Relaxed structures: Fm-3m Co(100) on F-43m ZnS(100)

5 cells of Co(100) on 2 of ZnS(100), with [031] along [001]; the film is strained by −3.0% and −3.0% in the plane and +3.3% along its normal. The learned potential PET-MAD placed the film on the substrate, for up to three pairs of terminations. DFT then relaxed up to 6 Å on each side of the interface, with the rest of the substrate held and the rest of the film rigid, and the same atoms of each slab alone.

The strained slab of Fm-3m Co(100) alone (Co35), relaxed in r2SCAN+rVV10:
35
Lattice="3.7975 3.7975 0 -3.7975 3.7975 0 0 0 24" pbc="T T F"
Co 1.198 1.722 6.605
Co -1.08 2.482 6.605
Co 1.958 4 6.605
Co -0.321 4.76 6.605
Co 0.438 7.039 6.605
Co -0.321 0.963 8.364
Co 0.438 3.241 8.364
Co -1.84 4.001 8.364
Co 1.198 5.519 8.364
Co -1.081 6.279 8.364
Co 1.198 1.722 10.189
Co -1.08 2.482 10.189
Co 1.958 4 10.189
Co -0.321 4.76 10.189
Co 0.438 7.039 10.189
Co -0.321 0.963 12
Co 0.438 3.241 12
Co -1.84 4.001 12
Co 1.198 5.519 12
Co -1.081 6.279 12
Co 1.198 1.722 13.809
Co -1.08 2.482 13.809
Co 1.958 4 13.809
Co -0.321 4.76 13.809
Co 0.438 7.039 13.809
Co -0.321 0.963 15.618
Co 0.438 3.241 15.618
Co -1.84 4.001 15.618
Co 1.198 5.519 15.618
Co -1.081 6.279 15.618
Co 1.198 1.722 17.428
Co -1.08 2.482 17.428
Co 1.958 4 17.428
Co -0.321 4.76 17.428
Co 0.438 7.039 17.428

The interface (Co35S14Zn14), relaxed in r2SCAN+rVV10:
63
Lattice="3.7975 3.7975 0 -3.7975 3.7975 0 0 0 43.2" pbc="T T F"
Zn 1.893 1.901 7.063
S -0.215 1.901 7.263
S 0.205 5.699 7.259
Zn -0.002 0.001 8.65
Zn -0.002 3.801 8.649
S -1.901 3.815 10.002
S 1.896 3.783 10
Zn -1.898 1.899 11.34
Zn 1.899 1.901 11.361
S 0 1.899 12.683
S 0 5.696 12.683
Zn 0 0 14.026
Zn 0 3.797 14.026
S -1.899 3.798 15.369
S 1.899 3.797 15.369
Zn -1.899 1.899 16.711
Zn 1.899 1.899 16.711
S 0 1.899 18.054
S 0 5.696 18.054
Zn 0.034 3.793 19.378
Zn 3.755 3.804 19.355
S -1.917 3.809 20.598
S 1.914 3.805 20.77
Zn -1.866 1.97 21.987
Zn -1.788 5.641 22.062
S 0.072 2.107 23.269
Zn -0.287 4.414 23.542
S 0.694 6.71 23.854
Co -0.248 0.769 25.271
Co -1.026 6.029 25.326
Co 0.513 2.99 25.408
Co -1.779 3.767 25.476
Co 1.286 5.259 25.456
Co 2.054 3.747 27.134
Co 1.26 1.48 27.165
Co -1.001 2.236 27.177
Co -0.241 4.537 27.166
Co 0.509 6.814 27.208
Co -0.24 0.726 28.986
Co 0.524 3.007 28.979
Co -1.753 3.761 28.983
Co 1.279 5.279 28.978
Co -1.002 6.04 28.985
Co 1.278 1.485 30.792
Co -1 2.244 30.792
Co 2.038 3.763 30.792
Co -0.24 4.523 30.792
Co 0.519 6.801 30.792
Co -0.24 0.725 32.602
Co 0.519 3.004 32.602
Co -1.759 3.763 32.602
Co 1.278 5.282 32.602
Co -1 6.042 32.602
Co 1.278 1.485 34.411
Co -1 2.244 34.411
Co 2.038 3.763 34.411
Co -0.24 4.523 34.411
Co 0.519 6.801 34.411
Co -0.24 0.725 36.22
Co 0.519 3.004 36.22
Co -1.759 3.763 36.22
Co 1.278 5.282 36.22
Co -1 6.042 36.22
